Relaxed point defects in SnAs2K2O8 (P-3)

Each is one defect in a periodic cell, named by the atoms that it adds and removes. Nearby atoms may have rearranged, and its site needn't be the most stable one. Unless it was free, the lattice is the bulk crystal's, which may come from another functional.

One O vacancy (As12K12O47Sn6), relaxed in r2SCAN:
77
Lattice="-10.2559 0 0 7.6919 -4.4409 -9.3757 12.8198 -13.3227 0" pbc="T T T"
Sn 10.253 -8.862 -9.358
Sn 10.266 -17.692 -9.262
Sn 7.731 -13.342 -9.274
Sn 12.769 -13.32 -9.267
Sn 5.133 -8.873 -9.345
Sn 2.562 -4.433 -9.339
O 16.067 -16.253 -8.123
O 13.771 -14.669 -8.08
O 6.042 -13.455 -8.094
O 8.395 -11.79 -8.09
O 13.527 -11.791 -8.107
O 6.08 -10.213 -8.119
O 11.219 -10.202 -8.143
O 3.483 -9.004 -8.136
O 8.612 -9.004 -8.129
O 0.701 -7.373 -8.139
O 5.823 -7.379 -8.122
O -1.609 -5.793 -8.1
O 3.511 -5.788 -8.123
O 0.922 -4.595 -8.122
O 6.028 -4.586 -8.085
O 10.925 -16.242 -8.009
O 8.657 -14.652 -8.039
O 11.175 -13.467 -8.024
As 15.388 -14.789 -7.587
As 2.57 -10.332 -7.606
As 7.69 -10.329 -7.597
As 0.003 -5.925 -7.595
As 5.119 -5.93 -7.593
As 10.25 -14.777 -7.319
K 5.13 -11.813 -5.974
K 10.256 -11.616 -5.991
K 2.563 -7.396 -5.966
K 7.687 -7.392 -5.957
K 4.978 -3.056 -6.003
K 0.156 -3.045 -5.99
O 15.403 -14.827 -5.919
O 2.545 -10.311 -5.94
O 7.689 -10.303 -5.931
O 0.033 -5.928 -5.929
O 5.1 -5.946 -5.927
O 10.264 -11.85 -3.35
O -5.084 -2.928 -3.387
O -0.051 -2.854 -3.352
K 15.377 -14.745 -3.294
O 5.108 -11.828 -3.336
K 2.578 -10.34 -3.29
K 7.672 -10.343 -3.284
O 7.711 -7.451 -3.312
O 2.577 -7.397 -3.343
K 5.147 -5.967 -3.288
K -0.023 -5.936 -3.269
K 10.269 -14.763 -3.203
As 5.118 -11.821 -1.669
As 10.264 -11.824 -1.681
As 2.563 -7.393 -1.678
As -5.122 -2.946 -1.721
As -0.008 -2.9 -1.683
As 7.697 -7.429 -1.644
O 9.343 -13.159 -1.167
O 6.737 -11.958 -1.167
O 11.87 -11.952 -1.157
O 9.569 -10.37 -1.157
O 1.645 -8.72 -1.161
O -3.236 -5.936 -1.178
O 1.86 -5.928 -1.174
O 4.202 -4.271 -1.218
O -0.913 -4.25 -1.183
O -3.517 -3.076 -1.181
O 1.613 -3.071 -1.208
O -5.813 -1.486 -1.197
O 4.21 -13.149 -1.128
O 4.424 -10.367 -1.147
O 6.744 -8.727 -1.113
O -0.954 -7.545 -1.105
O 4.165 -7.515 -1.135
O -0.687 -1.457 -1.109
